Relaxed structures: amorphous Al50Mg40Si10 oxide

A learned potential made each cell by melting and quenching, and DFT then relaxed it at 0 K.

A cell of the glass, with its volume free (Al22Mg17O58Si4), relaxed in r2SCAN+rVV10:
101
Lattice="10.437 0 0 0 10.437 0 0 0 10.437" pbc="T T T"
Al 1.15 8.142 0.029
Al 6.111 2.944 0.159
Mg 6.912 6.118 0.207
O 2.869 8.048 0.279
O 8.622 9.855 0.39
Al 10.303 0.269 0.765
Al 4.532 8.313 0.831
O 4.53 10.152 0.814
O 1.686 3.078 0.902
O 4.376 3.136 0.866
Al 0.439 4.355 1.1
Al 8.878 8.255 1.05
O 1.463 5.799 1.174
O 0.168 8.523 1.394
O 1.538 0.402 1.476
Mg 7.664 0.964 1.699
O 6.737 2.702 1.815
O 7.281 5.471 1.969
O 9.556 0.93 2.334
O 4.789 7.352 2.256
Al 4.616 0.303 2.488
O 8.101 8.056 2.555
Mg 0.768 2.106 2.652
O 10.256 3.985 2.679
Mg 4.009 3.609 2.794
Al 6.942 4.039 2.842
Mg 1.557 9.35 2.84
Al 1.582 6.011 2.918
O 6.351 10.333 2.914
Mg 6.607 6.828 3.133
O 4.312 1.767 3.416
O 3.567 9.654 3.371
O 2.542 4.666 3.508
O 2.334 7.471 3.549
O 5.478 4.553 3.743
O 10.431 6.406 3.704
Al 4.03 8.005 3.797
Al 9.374 4.941 4.004
Al 9.119 7.868 3.987
O 7.955 3.767 4.21
O 0.057 9.028 4.215
Mg 9.621 0.418 4.328
O 5.764 8.109 4.387
Si 6.52 9.54 4.351
O 0.941 1.488 4.509
O 8.203 6.453 4.705
O 8.031 9.273 4.912
Al 4.592 1.331 5.111
Mg 1.209 7.763 5.175
Mg 2.562 4.792 5.398
O 5.807 0.074 5.476
O 8.447 1.416 5.527
Al 5.595 4.26 5.452
O 9.872 4.152 5.571
O 3.649 7.876 5.79
O 3.117 0.749 5.883
Si 1.716 1.675 5.919
Al 8.457 3.093 5.859
O 4.997 2.751 5.989
O 4.374 5.38 6.117
O 2.326 3.135 6.256
O 1.315 6.053 6.252
Mg 7.694 0.008 6.611
O 6.944 4.485 6.589
Mg 7.654 6.384 6.566
Si 4.382 6.835 6.843
Mg 3.199 9.542 6.832
Al 0.091 4.969 6.925
O 1.307 8.885 6.928
O 0.906 1.141 7.202
O 5.911 7.332 7.274
Mg 3.682 3.03 7.745
O 9.231 5.994 7.672
Mg 1.686 7.21 7.719
O 8.418 2.883 7.838
Al 0.389 10.083 7.895
O 9.109 10.096 7.939
Al 6.841 3.62 8.173
O 0.553 3.929 8.184
O 3.5 6.796 8.191
O 6.725 9.979 8.404
O 4.172 9.585 8.499
O 5.458 2.632 8.615
Al 5.658 8.588 8.587
Al 9.804 2.992 9.011
Mg 5.226 0.74 9.192
Al 8.17 0.305 9.343
O 3.108 4.255 9.329
Al 9.675 5.974 9.377
O 0.828 6.811 9.357
O 3.161 1.66 9.466
O 0.939 9.691 9.575
O 6.78 4.416 9.739
O 9.72 1.472 9.902
Mg 2.754 6.038 9.968
O 5.73 7.704 10.116
O 6.926 1.345 10.215
O 9.681 4.399 10.25
O 8.625 7.026 10.281
Mg 2.728 10.375 10.285
Si 3.015 3.017 10.362

A cell of the glass, with its volume free (Al20Mg17O55Si4), relaxed in r2SCAN+rVV10:
96
Lattice="10.3837 0 0 0 10.3837 0 0 0 10.3837" pbc="T T T"
O 7.709 9.274 0.096
Al 10.052 1.654 0.448
O 10.349 3.432 0.362
Al 8.881 8.033 0.368
Al 7.426 0.802 0.465
O 8.289 6.354 0.495
Mg 3.545 8.5 0.466
O 3.396 0.176 0.612
O 1.583 8.386 0.74
O 2.545 4.442 0.928
Al 1.704 10.307 1.111
Mg 9.826 5.204 1.168
Mg 6.127 8.658 1.169
O 6.991 2.467 1.304
Si 5.546 3.183 1.266
O 5.808 4.769 1.479
O 1.21 1.565 1.708
Al 7.208 5.761 1.822
O 9.008 0.877 1.856
O 6.518 0.054 1.998
Mg 2.676 2.756 1.973
O 9.466 8.354 1.99
O 4.397 8.66 2.147
O 0.856 6.216 2.169
Mg 4.555 0.288 2.333
O 4.577 2.437 2.385
Al 2.335 5.348 2.473
O 6.515 7.204 2.514
Al 0.729 7.962 2.475
O 8.569 4.957 2.705
O 1.469 9.645 2.813
Mg 8.181 9.56 2.776
Mg 7.469 1.72 3.065
Mg 0.02 1.189 3.18
O 3.496 6.326 3.33
Al 4.871 7.414 3.264
O 2.277 3.92 3.522
O 9.749 2.852 3.894
Si 9.148 4.349 4.122
O 3.958 0.598 4.165
O 7.901 0.133 4.424
O 0.632 7.96 4.392
Mg 4.312 2.544 4.468
Al 1.48 9.543 4.585
O 5.037 4.382 4.691
O 6.433 2.175 4.844
O 0.068 5.108 4.788
O 5.245 8.237 4.766
O 0.448 0.529 4.953
Mg 1.094 3.29 5.015
Mg 3.332 5.08 5.059
O 8.017 4.313 5.196
Al 4.475 9.759 5.261
Al 0.527 6.613 5.543
Si 7.047 0.844 5.614
Al 6.396 4.002 5.627
O 2.794 9.215 5.739
O 2.895 3.163 5.926
O 2.194 6.412 6.146
O 5.815 0.002 6.287
Mg 6.295 7.631 6.316
Al 9.942 1.055 6.415
O 8.186 1.302 6.717
O 6.529 5.748 6.659
O 0.51 2.443 6.869
O 9.901 6.991 6.914
Al 2.843 7.867 6.883
O 4.519 7.698 7.313
Al 2.209 2.574 7.416
O 6.146 3.379 7.358
O 10.317 10.001 7.411
O 7.648 8.506 7.491
Al 9.372 8.501 7.668
Si 6.563 4.848 7.996
O 2.686 0.99 8.116
O 1.966 8.518 8.332
Mg 7.509 2.272 8.441
Al 1.375 10.229 8.479
Mg 9.341 5.893 8.563
O 7.994 4.526 8.653
O 2.403 3.7 8.751
Mg 6.586 9.48 8.77
Al 4.673 7.065 8.909
O 5.451 5.503 9.008
O 9.896 7.95 9.311
O 6.197 0.864 9.411
Mg 4.25 1.221 9.498
Al 1.375 7.353 9.642
O 0.579 5.74 9.677
O 3.154 6.685 9.728
O 8.678 1.495 9.75
Mg 3.879 4.638 9.823
O 5.261 8.393 9.828
O 0.715 0.322 10.034
Al 1.325 4.189 10.001
O 4.71 2.967 10.276

A cell of the glass, with its volume free (Al22Mg17O58Si4), relaxed in r2SCAN+rVV10:
101
Lattice="10.4458 0 0 0 10.4458 0 0 0 10.4458" pbc="T T T"
Mg 4.679 8.758 0.368
O 4.766 0.313 0.682
O 8.18 3.659 0.73
O 8.997 7.842 0.839
O 6.453 8.262 0.813
Al 3.017 0.851 1.044
O 3.313 2.566 1.056
O 2.392 5.25 1.116
Al 6.496 3.854 1.197
Al 9.718 4.275 1.246
O 8.901 0.016 1.254
O 6.307 5.586 1.353
O 0.435 2.968 1.506
Al 7.79 9.065 1.738
Al 2.082 3.557 1.755
O 4.203 7.559 1.896
O 1.318 7.797 1.975
Al 2.674 6.716 2.12
O 1.688 0.348 2.194
Al 5.593 0.862 2.165
Mg 10.206 1.252 2.277
Al 5.992 7.059 2.264
O 6.226 2.537 2.394
O 10.057 5.289 2.565
Mg 9.616 7.152 2.586
O 6.735 10.15 2.798
O 7.646 7.737 2.971
Al 1.334 9.213 3.013
O 4.244 0.881 3.275
O 2.319 3.444 3.511
O 8.762 1.968 3.63
O 10.133 8.924 3.74
O 2.676 6.076 3.78
Mg 2.414 1.385 3.938
Al 7.142 2.596 3.899
O 5.561 6.749 4.012
Mg 0.684 5.231 4.118
O 2.554 9.177 4.225
O 7.377 4.276 4.271
O 0.569 1.173 4.448
Mg 6.872 8.841 4.413
Mg 3.991 7.844 4.522
Al 3.165 4.558 4.562
O 9.754 6.588 4.763
Al 4.81 0.586 4.918
Al 6.114 5.338 4.863
Si 9.724 1.94 4.968
O 6.284 1.633 5.204
O 4.739 4.297 5.211
Si 9.726 8.185 5.172
O 10.119 3.563 5.266
O 5.21 9.381 5.318
Mg 8.712 5.108 5.596
O 3.442 1.431 5.692
O 8.285 8.656 5.771
O 2.115 4.729 5.985
Mg 2.164 8.984 6.055
O 8.876 1.358 6.209
O 6.971 5.712 6.345
O 0.4 8.364 6.317
O 3.539 7.607 6.446
Al 0.727 3.921 6.668
Al 7.221 1.268 6.759
Mg 5.069 3.272 6.937
O 10.14 5.259 7.197
Al 2.721 1.448 7.29
Mg 3.251 5.922 7.296
O 1.186 2.382 7.421
Mg 4.938 8.73 7.408
O 2.307 10.201 7.533
O 6.428 10.364 7.626
O 6.796 2.693 7.702
Mg 0.53 7.08 7.717
Mg 7.781 8.74 7.725
Al 6.263 5.817 7.931
O 4.743 4.923 8.042
O 4.063 2.061 8.231
O 6.304 7.517 8.379
O 1.957 6.184 8.639
O 9.194 7.112 8.668
O 9.358 3.396 8.769
Al 9.271 5.239 8.763
O 7.492 5.123 9.046
Al 0.449 2.55 9.1
O 3.75 8.782 9.13
Si 2.314 9.541 9.051
Mg 5.681 1.198 9.194
O 8.783 9.593 9.212
Al 7.572 3.186 9.334
O 0.994 8.603 9.25
O 1.811 3.589 9.579
Mg 3.888 3.395 9.69
O 7.586 1.389 9.808
Al 9.82 8.293 9.834
O 10.294 1.166 9.891
O 2.326 0.375 9.994
Al 1.532 5.265 9.99
Si 8.873 0.495 10.121
O 5.815 3.193 10.156
O 10.245 5.322 10.295
Mg 7.343 6.832 10.258

A cell of the glass, with its volume free (Al20Mg16O56Si5), relaxed in r2SCAN+rVV10:
97
Lattice="10.1776 0 0 0 10.1776 0 0 0 10.1776" pbc="T T T"
Si 4.718 3.754 0.034
Mg 1.585 4.192 0.004
O 7.533 1.857 0.052
O 7.421 9.014 0.063
Mg 4.516 6.796 0.279
O 2.694 7.657 0.25
O 8.948 4.22 0.518
O 3.341 3.858 0.934
O 4.903 0.553 1.014
O 6.029 3.742 1.021
Si 1.242 7.263 0.972
Mg 2.964 10.031 1.236
Al 7.811 3.046 1.327
O 0.868 5.652 1.254
O 8.368 6.756 1.492
Al 9.989 0.598 1.582
Al 7.961 8.459 1.593
Al 9.222 5.315 1.971
O 4.999 6.446 2.104
O 1.478 0.847 2.205
O 8.981 1.89 2.313
O 1.231 8.008 2.411
O 9.095 9.51 2.509
Mg 6.182 4.914 2.606
Al 5.325 10.131 2.574
O 7.947 4.134 2.739
O 6.569 8.845 2.719
Mg 3.142 4.478 2.758
O 3.832 9.318 2.884
O 1.297 3.478 3.449
Al 5.692 7.464 3.354
O 6.04 1.241 3.523
Al 1.781 1.796 3.646
Mg 2.856 7.829 3.678
Mg 7.985 0.807 3.815
Mg 9.398 3.275 3.751
O 4.905 4 3.784
O 9.591 5.52 3.813
O 6.928 6.315 3.902
O 2.742 5.883 4.013
Mg 0.019 8.692 3.964
Al 5.101 2.397 4.483
O 3.321 1.967 4.639
Mg 1.147 5.107 4.651
Si 8.32 6.144 4.722
O 4.679 7.568 4.765
O 0.956 1.245 5.095
Mg 4.413 5.484 5.059
O 8.867 7.625 5.101
O 8.524 2.413 5.206
O 1.64 8.543 5.151
O 8.844 10.077 5.374
O 8.048 5.278 6.023
Mg 2.221 0.006 6.109
O 5.813 2.143 6.081
Al 2.574 2.871 6.104
Al 9.689 1.262 6.219
O 3.614 4.213 6.342
O 0.787 6.085 6.347
Al 8.208 8.75 6.319
O 0.965 3.615 6.37
Al 1.756 7.487 6.53
Al 4.882 7.85 6.52
Al 7.412 2.702 6.616
O 5.422 5.968 6.794
O 6.545 8.461 6.772
O 3.892 9.419 6.981
O 3.331 6.967 7.083
Mg 4.833 1.034 7.425
O 2.87 1.684 7.36
Si 0.844 4.872 7.449
Al 6.988 5.515 7.447
O 0.708 0.52 7.56
O 8.628 1.772 7.599
Al 3.863 5.337 7.702
O 7.139 3.848 7.928
O 8.836 8.96 7.937
O 1.531 8.383 7.993
O 9.756 4.913 8.399
O 2.16 4.997 8.416
O 6.238 0.228 8.532
Si 1.771 1.285 8.585
Al 3.219 8.672 8.63
O 7.318 6.724 8.67
Al 6.621 8.464 8.717
Mg 8.785 3.271 8.944
Al 0.155 9.056 8.869
O 4.869 8.074 9.027
Mg 8.229 0.416 9.061
O 4.801 2.447 9.247
O 4.658 5.137 9.312
O 2.61 0.106 9.419
O 1.134 2.508 9.365
Mg 8.884 6.248 9.676
Al 5.887 1.221 9.944
O 0.103 7.677 10.043
O 9.979 0.161 10.07

A cell of the glass, with its volume free (Al22Mg17O58Si4), relaxed in r2SCAN+rVV10:
101
Lattice="10.449 0 0 0 10.449 0 0 0 10.449" pbc="T T T"
Al 0.371 3.118 0.025
Mg 1.405 6.04 0.417
O 1.358 1.607 0.649
Mg 8.518 5.631 0.585
O 3.386 6.305 0.599
Al 9.278 8.799 0.727
O 6.098 7.049 0.808
O 6.818 1.686 0.946
Si 4.49 7.415 0.982
Al 6.814 3.414 1.119
O 1.284 4.221 1.129
O 7.812 9.668 1.203
Mg 3.839 4.372 1.301
Mg 4.914 1.24 1.412
O 8.993 7.247 1.587
O 0.221 9.224 1.677
O 3.479 2.487 1.839
Si 2.097 1.722 2.114
O 8.127 4.178 2.1
O 5.552 3.897 2.196
O 1.053 6.428 2.394
Mg 7.64 0.723 2.51
Mg 7.356 8.12 2.512
O 4.138 7.779 2.551
O 2.492 0.3 2.761
Al 0.062 7.898 2.816
Al 1.369 4.482 2.885
O 3.085 5.057 3.003
Al 2.678 6.86 3.146
O 1.195 2.629 3.178
O 5.622 1.263 3.337
O 8.847 2.075 3.504
Si 8.264 3.584 3.625
Al 5.378 2.99 3.682
O 7.27 9.802 3.853
O 6.577 7.099 4.01
O 1.674 8.212 3.976
O 9.332 8.007 4.127
Al 2.648 9.7 4.105
Mg 0.055 1.625 4.494
O 9.144 4.665 4.491
O 6.912 3.421 4.57
Al 5.006 7.635 4.57
O 1.36 4.972 4.702
O 4.391 9.435 4.666
Al 5.838 0.167 4.762
O 4.094 3.384 4.778
O 3.505 6.678 4.781
Al 3.182 4.903 4.876
Mg 8.299 6.528 4.957
Al 8.446 9.279 5.119
O 1.953 0.059 5.522
O 9.662 0.067 5.48
Al 10.404 4.483 5.772
Mg 1.334 7.146 5.913
O 0.503 2.836 6.026
O 5.242 1.425 6.078
O 6.792 9.957 6.193
O 5.339 7.407 6.361
O 8.208 7.916 6.423
Al 4.366 3.137 6.548
Mg 3.534 0.458 6.574
Mg 7.327 2.892 6.645
O 10.341 5.976 6.639
Al 0.538 10.202 6.572
O 3.607 4.866 6.652
Al 6.612 8.403 6.966
O 0.478 8.581 7.192
Al 4.199 6.412 7.305
O 3.103 2.204 7.404
O 5.772 3.687 7.438
Al 1.321 2.413 7.509
O 8.818 3.849 7.5
O 2.721 7.292 7.488
Mg 6.071 0.481 7.776
O 0.779 0.808 7.92
O 4.328 9.931 8.018
Mg 9.171 8.113 8.221
O 7.44 1.667 8.425
Mg 9.75 5.462 8.438
Al 1.539 8.003 8.522
O 5.366 6.177 8.698
O 6.719 8.802 8.657
O 1.361 3.293 8.997
Al 5.617 4.415 9.002
Al 8.491 3.078 9.099
O 8.202 6.663 9.273
O 0.529 6.894 9.384
Al 6.573 7.268 9.519
O 2.119 9.392 9.455
Si 3.702 9.813 9.509
Mg 3.092 2.449 9.587
O 9.446 9.497 9.574
Mg 0.511 0.285 9.851
O 4.372 3.779 9.975
O 7.092 4.11 9.974
O 9.603 4.366 10.033
Mg 7.992 0.525 10.055
O 9.484 1.899 10.087
O 3.983 0.786 10.201
O 4.429 8.7 10.444

A cell of the glass, with its volume free (Al20Mg17O55Si4), relaxed in r2SCAN+rVV10:
96
Lattice="10.4048 0 0 0 10.4048 0 0 0 10.4048" pbc="T T T"
O 3.65 4.06 0.188
O 4.06 0.896 0.277
O 8.906 7.077 0.411
O 2.284 6.83 0.731
Mg 4.905 2.632 0.78
Al 2.323 4.986 0.893
O 10.343 1.155 1.105
Mg 10.345 3.087 1.414
O 7.345 1.31 1.519
Al 5.476 8.105 1.497
O 1.916 9.83 1.508
O 7.167 8.671 1.739
Al 3.414 0.335 1.774
O 6.281 3.632 1.874
Al 1.755 8.058 1.899
O 0.031 8.473 2.022
O 1.567 3.939 2.149
Al 8.783 7.871 2.069
O 5.345 6.617 2.302
O 4.306 9.227 2.278
Al 0.156 10.301 2.349
Al 7.294 10.285 2.511
O 3.585 1.848 2.62
Al 7.581 2.695 2.664
Al 5.548 4.953 2.706
O 9.159 3.41 2.869
O 3.873 4.695 3.109
O 8.894 10.101 3.143
Al 2.854 3.289 3.241
O 2.247 7.501 3.429
O 8.918 6.829 3.466
O 6.06 10.322 3.717
O 0.806 0.429 3.901
Mg 3.84 6.535 3.942
Al 4.634 9.401 4.046
O 6.449 5.01 4.213
O 7.531 2.079 4.396
Mg 0.61 7.105 4.429
Al 7.855 5.989 4.533
Mg 10.006 3.803 4.562
Mg 9.327 0.888 4.676
O 5.025 7.894 4.841
O 0.929 5.205 4.901
O 3.499 10.358 4.955
O 2.652 3.189 5.086
Al 1.763 9.99 5.084
Mg 6.421 0.782 5.348
O 8.664 4.751 5.511
Mg 6.856 3.567 5.588
O 3.352 5.73 5.73
O 1.132 8.48 5.687
Si 2.137 4.608 5.786
O 10.214 2.392 5.888
O 7.597 6.923 6.05
Al 6.198 8.019 6.145
Mg 3.402 1.637 6.352
O 6.748 9.617 6.357
O 5.66 2.142 6.549
O 9.498 0.065 6.563
O 1.641 0.559 6.621
Si 0.161 1.231 6.956
Al 8.226 5.508 7.038
O 6.846 4.488 7.328
Al 3.825 6.368 7.286
O 1.699 4.444 7.356
O 5.315 7.298 7.535
Mg 1.383 8.785 7.565
Mg 8.067 9.879 7.719
O 4.817 0.387 8.1
Si 5.929 1.581 8.118
O 2.532 7.19 8.096
O 4.171 4.91 8.197
O 2.944 2.235 8.344
O 9.389 5.333 8.314
O 7.418 1.11 8.516
O 0.088 1.622 8.536
Mg 0.874 6.077 8.477
Al 5.784 4.449 8.696
O 0.022 7.846 8.69
O 7.712 8.084 8.703
Mg 10.269 3.565 8.776
Al 2.853 3.894 8.911
Al 3.431 0.71 9.087
Al 6.162 7.332 9.106
O 2.247 9.792 9.12
O 5.657 2.783 9.228
Si 9.121 8.168 9.578
O 6.545 5.704 9.673
Mg 3.113 8.055 9.747
O 1.34 4.581 9.793
O 9.22 9.761 9.876
Mg 0.644 0.214 9.964
Mg 8.397 5.204 10.139
O 5.039 8.085 10.204
Mg 8.488 1.428 10.256
O 9.066 3.397 10.326
